Crystal record: NbNiAg (P63/mmc)

This crystal was built from NbCu2 (P6/mmm; itself a constructed crystal) by replacing 50% of the Cu by Ag in an ordered pattern, then replacing Cu by Ni.

The geometry is from r2SCAN (our DFT code, 500 eV cutoff) under symmetry constraints. Values from the hybrid HSE06 (our DFT code) and PBEsol (our DFT code) follow a separate relaxation.

Computing times, on virtual CPUs of a shared AMD EPYC server
Method | k-points | One run
r2SCAN (our DFT code) | 9×9×7 | 34 s on 1 CPU
PBEsol (our DFT code) | 9×9×7 | 22 s on 1 CPU
r2SCAN (our DFT code, second run) | 9×9×7 | 57 s on 1 CPU
r2SCAN-L (VASP) | 9×9×7 | not given
HSE06 (our DFT code) | 7×7×6 | 31 s on 4 CPUs
RPA@r2SCAN (VASP) | n/a | not given
One run is the wall time to compute the 6-atom cell from scratch, at fixed geometry with those k-points, plus any analysis of its bands, orbitals and charges, which differs between methods. The RPA's time for a cell covers about twenty starts of its program, on the primitive cell and several k-meshes, which count as one run.

A machine-learned potential finds that this structure, once disturbed, distorts and gains at least 21 meV per atom. The properties listed below are for a state with no moment on Ni. HSE06 tends to make a metal's bands too wide and its moments too large, so a GGA is often nearer to measurement. The density of states is a broadened average over interpolated bands, and can be 20% or more from the value at the Fermi level itself.

data_NbNiAg
_symmetry_space_group_name_H-M 'P63/mmc'
_symmetry_Int_Tables_number 194
_cell_length_a 4.399
_cell_length_b 4.399
_cell_length_c 5.32
_cell_angle_alpha 90
_cell_angle_beta 90
_cell_angle_gamma 120
loop_
_atom_site_label
_atom_site_fract_x
_atom_site_fract_y
_atom_site_fract_z
Ag1 0.3333 0.6667 0.25
Ni1 0.6667 0.3333 0.25
Nb1 0 0 0

At 0 K, r2SCAN finds no imaginary vibration at the zone centre, though the machine-learned potential MACE-MPA-0 finds a vibration that is very soft or unstable. In r2SCAN it is unstable against its elements. The RPA's numerical error is about 5 meV per atom in a crystal with a clear gap and 15 in one without, or at times three times that, so it doesn't resolve smaller differences. Its formation energies count from magnetic elements whose own energies can be 0.1 to 0.2 eV per atom off. In RPA@r2SCAN (VASP), at the r2SCAN geometry, this crystal's formation energy from the elements is 0.099 eV/atom.

Property | r2SCAN | HSE06 | PBEsol
Formation energy (eV/atom) | 0.150 | 0.203 | 0.073
Volume per atom (Å³) | 14.86 | 14.85 | 14.56
Bulk modulus (GPa) | n/a | 177 | 189
Density of states at E_F (states/eV per atom) | 0.87 | 0.62 | 0.85
Highest phonon at Γ (cm⁻¹) | 240 | n/a | 248

It has no band gap in r2SCAN, and the states at the Fermi level are mainly Nb d and Ni d. It has none in HSE06 either.